Relaxed structures: amorphous Si63Ge26Nb11 oxide

A learned potential made each cell by melting and quenching, and DFT then relaxed it at 0 K.

A cell of the glass, with its volume free (Ge8Nb4O66Si20), relaxed in r2SCAN+rVV10:
98
Lattice="11.6067 0 0 0 11.6067 0 0 0 11.6067" pbc="T T T"
O 8.104 8.283 0.105
O 5.34 11.082 0.082
O 3.413 6.427 0.249
O 10.64 7.704 0.231
O 4.459 2.03 0.251
O 1.477 8.153 0.279
O 0.375 1.3 0.52
Ge 10.232 1.419 0.724
O 3.98 8.914 0.727
Si 0.066 8.907 0.767
O 9.744 3.059 0.948
Si 5.191 0.801 1.004
Si 2.867 7.744 0.976
O 6.738 5.758 1.217
O 10.082 9.768 1.402
O 6.669 1.299 1.487
Ge 8.609 8.726 1.717
O 4.237 0.499 2.293
O 9.698 0.784 2.262
O 9.508 5.135 2.383
O 0.529 9.129 2.363
Si 9.642 3.547 2.513
O 2.673 7.43 2.573
O 7.99 10.061 2.696
O 9.081 7.593 2.94
Ge 9.644 10.771 2.884
Ge 6.831 2.032 3.07
O 2.473 2.394 3.084
O 11.579 6.504 3.087
O 8.223 3.073 3.185
O 11.056 3.23 3.291
Si 9.991 6.319 3.343
Ge 1.127 7.791 3.312
Si 3.856 1.599 3.442
O 5.19 2.589 3.512
Ge 0.933 2.523 3.962
O 0.446 0.849 4.103
O 7.154 0.754 4.216
O 10.471 10.393 4.328
O 3.626 0.758 4.824
O 9.719 5.937 4.895
O 1.204 7.95 5.026
O 1.479 3.658 5.198
Ge 11.461 11.472 5.471
Si 7.103 0.887 5.824
O 1.061 10.327 6.118
Si 4.237 0.452 6.29
O 8.108 2.05 6.285
O 5.635 1.256 6.394
Si 10.12 5.508 6.394
Si 1.095 8.745 6.431
O 7.533 11.071 6.419
O 0.568 1.284 6.547
Si 1.444 4.563 6.536
O 0.116 5.464 6.562
O 10.101 11.561 6.577
O 2.688 5.61 6.684
O 4.466 10.504 6.682
O 9.569 4.057 6.799
O 9.09 9.093 7.004
Si 8.902 10.671 7.171
O 2.401 8.269 7.296
O 3.21 1.062 7.403
O 4.71 7.333 7.428
O 11.488 8.285 7.392
Si 8.656 2.954 7.49
O 9.512 6.552 7.455
Si 3.163 6.85 7.617
O 1.494 3.55 7.833
Si 9.958 8.048 7.847
Nb 1.55 1.659 7.988
Nb 4.988 9.162 7.981
O 7.375 3.554 8.308
O 6.662 9.225 8.262
O 9.504 2.07 8.583
O 8.862 11.066 8.748
O 0.547 0.339 9.079
O 5.047 2.564 9.174
O 2.978 6.48 9.187
O 9.744 8.252 9.44
Si 8.848 0.87 9.497
Si 6.617 2.763 9.516
O 7.3 1.311 9.737
O 4.284 9.535 9.729
O 2.333 1.773 9.977
O 5.4 6.022 10.207
Ge 3.79 2.637 10.393
Si 3.789 5.817 10.427
O 3.334 4.279 10.538
O 8.748 6.094 10.603
Nb 1.127 0.13 10.84
Si 9.365 7.572 10.846
O 9.63 0.678 10.894
O 6.827 3.621 10.884
Nb 6.986 5.493 11.157
Si 4.134 10.089 11.245
O 0.208 10.213 11.336
O 2.801 11.034 11.268

A cell of the glass, with its volume free (Ge9Nb4O70Si21), relaxed in r2SCAN+rVV10:
104
Lattice="11.806 0 0 0 11.806 0 0 0 11.806" pbc="T T T"
Si 7.07 5.19 0.258
O 3.258 4.217 0.401
Si 3.561 11.687 0.399
O 3.984 1.446 0.472
O 1.931 11.547 0.475
O 6.221 6.517 0.641
Ge 0.383 0.489 0.727
Si 10.791 9.687 0.854
Nb 5.338 2.734 0.976
O 10.086 5.395 1.26
O 9.374 9.096 1.328
O 6.629 1.715 1.415
Si 1.473 7.837 1.386
O 0.264 8.886 1.358
O 10.998 11.202 1.407
O 4.113 10.805 1.641
O 7.634 4.562 1.685
O 0.322 1.765 1.894
O 2.805 8.515 1.956
O 9.716 2.927 2.111
Si 6.152 7.159 2.138
O 5.42 8.592 2.115
Si 9.132 4.435 2.246
O 0.985 6.613 2.307
Si 4.063 9.403 2.447
O 4.828 3.61 2.577
O 7.67 7.284 2.674
Si 11.179 2.708 2.823
O 0.123 4.138 2.923
Ge 8.945 8.431 2.89
O 5.347 6.174 3.13
Nb 11.349 5.945 3.352
O 10.397 7.633 3.42
O 9.562 5.117 3.628
Si 4.912 4.732 3.716
O 8.283 9.721 3.869
O 3.952 9.694 4.048
O 10.841 2.23 4.345
O 3.472 4.953 4.459
O 5.99 4.217 4.835
O 0.297 5.965 5.036
O 2.757 7.506 5.478
Si 8.321 9.79 5.484
Ge 3.527 9.066 5.614
Si 10.418 2.861 5.779
O 9.131 3.867 5.86
Ge 3.275 5.895 5.926
O 9.419 10.884 5.889
O 8.802 8.311 5.968
O 6.916 10.16 6.219
O 11.675 3.714 6.371
O 2.476 10.22 6.418
O 11.791 11.736 6.425
Ge 5.539 4.128 6.518
Si 0.433 5.21 6.472
O 4.314 2.879 6.731
O 4.837 8.722 6.696
O 9.922 1.716 6.779
O 1.995 5.202 6.891
O 4.746 5.676 6.883
O 8.076 5.96 7.122
Ge 9.759 0.077 7.245
Si 8.407 4.391 7.208
O 0.033 8.903 7.184
O 6.946 3.687 7.436
Si 6.083 9.448 7.429
Nb 0.898 10.61 7.396
O 11.392 6.165 7.463
Ge 8.449 7.586 7.513
O 8.211 0.24 8.13
Si 11.367 7.655 8.103
Ge 3.621 2.375 8.235
O 7.04 8.361 8.175
O 1.871 2.445 8.33
O 9.369 4.13 8.476
O 4.198 0.786 8.587
O 9.816 7.852 8.575
O 5.528 10.398 8.599
O 10.656 11.029 8.625
O 1.39 11.657 8.928
O 11.106 2.199 9.017
O 0.669 7.685 9.293
Ge 0.832 1.467 9.451
Si 5.074 11.626 9.534
Si 9.862 3.066 9.578
O 4.02 3.468 9.576
Si 7.974 0.686 9.671
O 8.581 2.158 9.97
O 6.41 0.598 10.064
O 1.397 5.231 10.14
Si 10.409 11.093 10.254
Si 0.757 6.668 10.542
O 8.882 11.471 10.575
Nb 2.521 3.799 10.708
O 11.457 0.468 10.846
O 4.177 11.127 10.797
O 10.362 3.911 10.872
O 1.473 2.189 10.968
O 11 6.476 10.962
O 10.808 9.735 11.016
O 8.359 5.599 11.136
Si 9.947 5.368 11.444
O 6.119 4.015 11.516
O 1.696 7.315 11.675

A cell of the glass, with its volume free (Ge8Nb4O68Si21), relaxed in r2SCAN+rVV10:
101
Lattice="11.5145 0 0 0 11.5145 0 0 0 11.5145" pbc="T T T"
O 2.901 1.252 0.006
O 3.409 4.03 0.043
O 8.224 4.58 0.082
O 5.661 1.929 0.184
Ge 7.301 1.409 0.456
Nb 2.384 7.682 0.508
Si 11.409 0.474 0.732
O 6.56 6.573 0.745
O 7.427 11.206 0.657
Nb 3.913 2.373 0.792
O 9.919 0.157 1.237
O 8.944 9.124 1.174
Si 7.697 5.543 1.264
O 0.76 8.283 1.394
Si 8.7 10.688 1.545
O 8.875 6.499 1.821
O 7.902 2.146 1.916
O 0.776 0.784 2.084
O 3.249 7.962 2.211
Si 8.913 8.012 2.371
O 7.129 4.611 2.463
O 3.065 2.361 2.606
O 0.713 3.722 2.587
O 0.138 6.153 2.588
Si 0.246 7.748 2.832
Ge 1.33 2.145 3.017
Si 7.125 3.071 2.975
O 5.589 2.531 3.059
O 8.427 10.787 3.149
O 10.278 8.245 3.238
O 7.616 8.331 3.3
Si 0.186 4.902 3.571
Si 2.969 8.089 3.808
O 5.961 10.417 3.758
O 1.34 8.087 3.98
Si 7.437 9.808 3.986
O 10.215 4.462 4.11
Ge 4.264 2.478 4.248
O 3.747 0.744 4.306
O 3.722 4.194 4.275
O 7.928 2.886 4.366
O 3.464 9.481 4.428
O 3.698 6.846 4.555
O 1.121 2.195 4.729
Ge 4.566 10.778 4.728
O 0.984 5.437 4.906
Si 4.263 5.45 5.147
O 5.904 5.46 5.199
Nb 9.353 3.479 5.454
O 7.848 9.673 5.538
O 4.945 2.51 5.92
O 10.132 1.939 6.018
O 7.833 7.065 6.065
Si 7.031 5.696 6.348
O 5.149 10.863 6.37
O 0.89 0.296 6.532
O 8.18 4.544 6.457
Nb 0.6 2.14 6.643
Ge 0.378 5.691 6.554
O 11.188 4.08 6.728
O 3.761 5.308 6.692
Si 7.812 8.556 6.709
O 0.28 9.274 6.877
O 2.325 2.834 7.148
O 10.59 6.751 7.084
O 2.804 10.181 7.119
Ge 4.033 2.46 7.41
Si 1.244 10.478 7.359
O 1.623 6.51 7.478
O 6.411 8.609 7.478
O 9.036 8.842 7.732
Si 4.166 10.884 7.665
O 6.269 5.651 7.78
Si 3.167 6.22 7.89
Ge 10.698 8.332 7.864
O 4.048 7.555 8.115
O 3.955 0.885 8.176
O 0.02 1.891 8.455
O 4.944 3.392 8.566
Si 5.305 8.464 8.624
Si 6.061 4.504 8.913
O 4.75 9.972 8.869
O 1.068 10.747 8.946
O 7.503 3.832 9.15
O 3.13 5.427 9.29
O 11.175 8.636 9.553
Ge 11.428 2.774 9.932
O 10.043 3.824 9.866
O 6.028 7.866 9.941
O 1.277 3.819 9.997
Si 0.733 9.743 10.16
O 5.643 5.258 10.27
Si 8.531 3.582 10.358
Si 2.367 4.824 10.576
O 2.073 8.925 10.637
O 8.364 2.007 10.74
Si 5.589 6.706 10.981
O 11.401 1.819 11.368
O 4.101 7.103 11.425
O 0.314 10.675 11.406
O 1.68 6.014 11.464

A cell of the glass, with its volume free (Ge9Nb2O65Si21), relaxed in r2SCAN+rVV10:
97
Lattice="11.404 0 0 0 11.404 0 0 0 11.404" pbc="T T T"
Ge 3.389 1.987 0.114
O 9.467 11.139 0.08
Si 3.648 9.134 0.278
Ge 10.992 10.119 0.3
Ge 10.438 6.989 0.413
O 0.591 0.093 0.944
O 2.377 3.075 1.035
O 4.096 0.769 1.109
O 0.584 6.991 1.233
O 4.883 9.703 1.168
O 8.23 2.174 1.338
O 2.382 8.951 1.266
O 5.079 4.781 1.417
O 9.164 6.39 1.435
O 6.635 0.112 1.91
Si 5.047 11.143 1.901
Si 1.154 8.254 2.079
O 11.396 9.422 2.073
Si 7.331 1.463 2.504
O 7.732 4.552 2.548
Ge 1.897 3.045 2.725
Ge 6.054 4.15 2.729
Ge 0.659 11.365 2.713
O 6.037 2.415 2.774
Si 8.651 5.844 2.854
O 0.665 4.256 2.989
O 1.34 1.513 3.217
O 4.497 11.153 3.415
O 10.499 0.152 3.491
O 7.699 6.93 3.594
O 1.492 7.758 3.575
O 1.85 10.495 3.701
O 8.207 1.232 3.841
O 9.867 5.402 3.817
O 3.158 3.313 3.93
Si 10.955 4.262 4.177
O 3.578 6.367 4.161
O 10.245 2.811 4.264
O 5.579 4.606 4.314
Si 3.334 10.512 4.332
Si 9.76 1.276 4.376
O 3.706 8.946 4.491
Si 2.729 7.671 4.61
Si 7.204 7.43 5.042
O 7.063 9.043 4.962
Si 4.744 5.746 5.087
O 5.755 6.898 5.52
O 0.267 4.658 5.577
Nb 3.416 3.227 5.83
O 3.446 11.232 5.787
O 9.934 0.867 5.951
O 8.236 6.872 6.143
O 2.308 7.562 6.165
O 6.077 11.238 6.206
O 4.041 4.973 6.33
Si 6.993 9.931 6.303
O 4.728 2.002 6.445
Si 4.648 0.41 6.718
O 1.979 2.881 6.701
O 8.518 10.25 6.69
Si 9.791 11.141 7.082
Ge 0.226 5.101 7.255
O 10.653 6.58 7.346
O 11.053 10.191 7.401
O 6.375 9.02 7.5
Ge 8.963 6.676 7.693
Si 2.264 7.22 7.751
O 1.721 5.698 7.903
O 4.434 0.106 8.305
O 1.983 10.851 8.307
O 10.97 3.939 8.397
O 1.298 8.321 8.447
O 9.384 0.415 8.541
O 3.714 7.224 8.498
O 8.502 5.242 8.625
Si 0.748 9.841 8.566
O 8.543 8.041 8.704
Si 7.05 8.634 8.911
Si 3.159 11.287 9.311
Ge 9.859 4.612 9.583
O 6.085 7.609 9.647
Si 4.608 6.974 9.823
O 7.241 10.019 9.775
O 0.214 10.157 10.042
Nb 8.395 0.045 10.064
O 2.726 1.233 10.103
O 4.841 5.424 10.198
O 7.439 1.602 10.374
O 10.622 5.922 10.446
O 3.446 10.115 10.403
O 9.419 3.324 10.673
O 4.693 2.936 10.886
O 3.945 7.66 11.117
O 6.971 4.085 11.177
Si 8.004 2.86 11.296
Si 5.361 4.345 11.262
O 10.031 8.61 11.356

A cell of the glass, with its volume free (Ge8Nb4O66Si20), relaxed in r2SCAN+rVV10:
98
Lattice="11.2993 0 0 0 11.2993 0 0 0 11.2993" pbc="T T T"
Si 5.2 5.735 0.123
Ge 8.4 8.791 0.166
Si 10.961 4.395 0.433
O 9.38 4.695 0.406
O 6.741 5.487 0.498
Si 3.093 7.577 0.497
O 4.384 4.463 0.718
O 4.663 7.157 0.704
O 4.019 11.269 0.654
O 9.328 1.316 1.041
Ge 8.264 5.698 1.243
O 8.322 10.179 1.193
O 8.473 7.426 1.259
O 0.356 4.516 1.908
O 2.288 7.669 1.895
O 6.303 2.937 2.043
Si 4.771 3.542 1.996
O 3.657 2.399 2.176
Nb 9.47 11.167 2.325
Nb 3.696 0.452 2.473
O 0.102 0.177 2.586
O 8.259 4.875 2.778
O 2.59 10.187 2.81
Si 2.256 8.655 3.194
O 5.171 0.179 3.273
O 5.028 4.512 3.317
O 9.753 9.511 3.302
Si 0.511 4.023 3.448
O 0.004 2.5 3.566
Nb 6.866 3.94 3.642
O 8.539 0.645 3.708
Si 0.626 1.043 3.851
O 0.82 8.564 3.913
O 2.06 4.066 4.023
O 2.279 1.292 4.123
O 3.384 8.107 4.205
O 10.825 4.822 4.427
Si 10.592 8.705 4.406
O 9.957 7.238 4.665
O 7.262 2.517 4.869
O 6.991 5.308 4.931
Si 7.819 1.026 5.123
Ge 2.756 2.819 5.057
O 0.097 0.461 5.228
O 4.489 2.77 5.447
Si 10.601 6.001 5.486
O 6.713 11.232 5.498
Si 3.977 8.138 5.691
O 4.944 6.878 5.852
O 10.499 9.432 5.873
O 4.776 9.497 5.94
O 0.748 6.439 6.05
O 8.962 0.957 6.289
Ge 6.35 6.056 6.325
Si 5.675 10.644 6.589
O 1.99 2.937 6.658
O 9.634 5.54 6.712
Nb 10.385 11.115 6.734
O 2.773 7.951 6.769
O 4.631 0.514 7.045
Ge 5.082 2.206 7.073
O 2.942 5.311 7.068
Si 1.943 6.61 7.106
O 7.526 7.124 7.062
O 6.084 4.683 7.403
O 6.77 2.008 7.646
Si 2.74 3.868 7.809
Si 8.813 6.436 7.804
O 6.547 10.078 7.835
O 0.446 0.523 7.864
O 4.098 3.07 8.231
O 9.837 7.547 8.335
O 9.576 10.184 8.268
O 1.311 6.663 8.591
O 8.2 5.537 9.03
O 0.559 9.277 9.026
Ge 6.598 4.78 9.093
Si 10.258 8.922 9.053
Si 7.354 1.88 9.199
O 1.991 4.219 9.209
Ge 0.872 10.983 9.345
O 8.984 1.913 9.409
Si 6.411 10.254 9.439
O 6.87 0.47 9.847
Si 1.565 5.674 9.837
O 5.274 5.699 9.789
O 4.849 10.088 9.755
O 2.512 11.266 9.78
O 6.741 3.228 9.893
O 7.19 9.051 10.222
O 11.069 0.217 10.593
O 9.915 8.779 10.629
O 0.256 5.505 10.734
Si 3.577 10.414 10.662
Ge 10.058 1.633 10.792
O 2.627 6.37 10.827
O 11.179 2.944 11.05
O 2.911 9.006 11.084

A cell of the glass, with its volume free (Ge9Nb4O68Si20), relaxed in r2SCAN+rVV10:
101
Lattice="11.467 0 0 0 11.467 0 0 0 11.467" pbc="T T T"
O 11.17 3.874 0.047
Si 1.116 4.657 0.142
O 6.644 8.257 0.164
O 7.782 0.626 0.431
O 2.258 3.513 0.369
O 3.358 1.145 0.528
Ge 11.002 2.215 0.598
Si 4.74 5.102 0.565
Si 8.134 2.22 0.817
O 6.195 5.766 0.836
Si 2.43 2.2 1.329
O 1.153 5.722 1.341
O 10.221 8.716 1.341
Si 6.734 7.175 1.37
O 0.902 1.644 1.505
O 9.572 2.251 1.579
O 7.107 3.075 1.715
O 3.98 4.802 1.938
O 8.272 7.043 1.883
Si 9.634 7.695 2.446
O 5.802 7.626 2.605
O 3.034 2.491 2.816
O 10.717 6.587 2.828
Si 0.791 6.123 2.852
O 6.538 1.145 3.219
Si 6.751 2.747 3.265
O 1.805 7.257 3.395
O 5.998 10.021 3.523
O 1.904 11.298 3.503
Ge 3.883 4.13 3.592
O 0.878 4.845 3.823
O 8.519 10.976 3.799
O 5.503 3.54 3.851
O 9.313 8.382 3.939
Si 5.524 8.524 3.91
Si 6.91 11.265 3.992
O 8.01 3.151 4.226
O 3.86 5.778 4.307
O 3.995 8.391 4.398
Nb 2.382 1.107 4.53
Si 2.989 7.106 4.514
O 8.239 5.81 4.623
O 0.7 2.199 4.652
O 4.228 0.647 4.99
O 2.999 3.476 5.085
Ge 1.251 3.767 5.133
O 6.498 7.994 5.145
Si 8.227 4.324 5.314
Nb 9.589 10.554 5.323
Nb 8.3 7.542 5.377
O 6.7 0.014 5.593
O 11.405 10.103 5.595
O 9.655 4.11 6.04
O 2.24 7.028 5.961
Si 5.282 0.597 6.19
O 9.517 0.639 6.314
O 8.654 9.37 6.29
O 1.927 0.542 6.371
O 7.015 4.348 6.397
O 5.557 2.108 6.684
O 0.683 4.316 6.708
O 9.103 6.921 6.925
Ge 1.02 10.675 6.916
Si 10.679 3.949 7.284
Si 6.603 3.109 7.368
O 4.84 11.065 7.395
Ge 1.817 7.708 7.494
O 2.105 9.42 7.46
O 8.012 2.365 7.629
Si 9.325 1.451 7.708
O 0.103 7.449 7.84
O 10.599 2.44 7.874
O 11.365 11.027 8.24
O 10.285 4.961 8.522
O 5.971 3.626 8.737
Nb 10 6.797 8.685
O 2.84 7.086 8.756
O 9.049 0.428 8.939
O 3.57 4.534 9.019
Ge 5.47 10.83 8.996
O 6.447 9.387 9.051
O 8.199 7.205 9.318
O 6.409 0.787 9.372
O 3.962 1.972 9.525
Si 4.623 3.443 9.604
Si 2.937 5.826 9.759
O 1.834 0.558 9.913
Ge 0.234 11.398 9.925
Ge 7.929 1.019 10.161
O 1.423 5.442 10.233
Ge 7.513 8.576 10.161
O 4.176 10.856 10.159
Si 3.344 0.765 10.417
O 10.565 7.524 10.394
O 8.91 9.558 10.623
O 10.713 1.147 10.709
O 8.217 2.709 10.702
O 0.067 9.947 10.879
O 5 3.767 11.144
O 3.848 6.116 11.082
Si 10.317 8.934 11.194
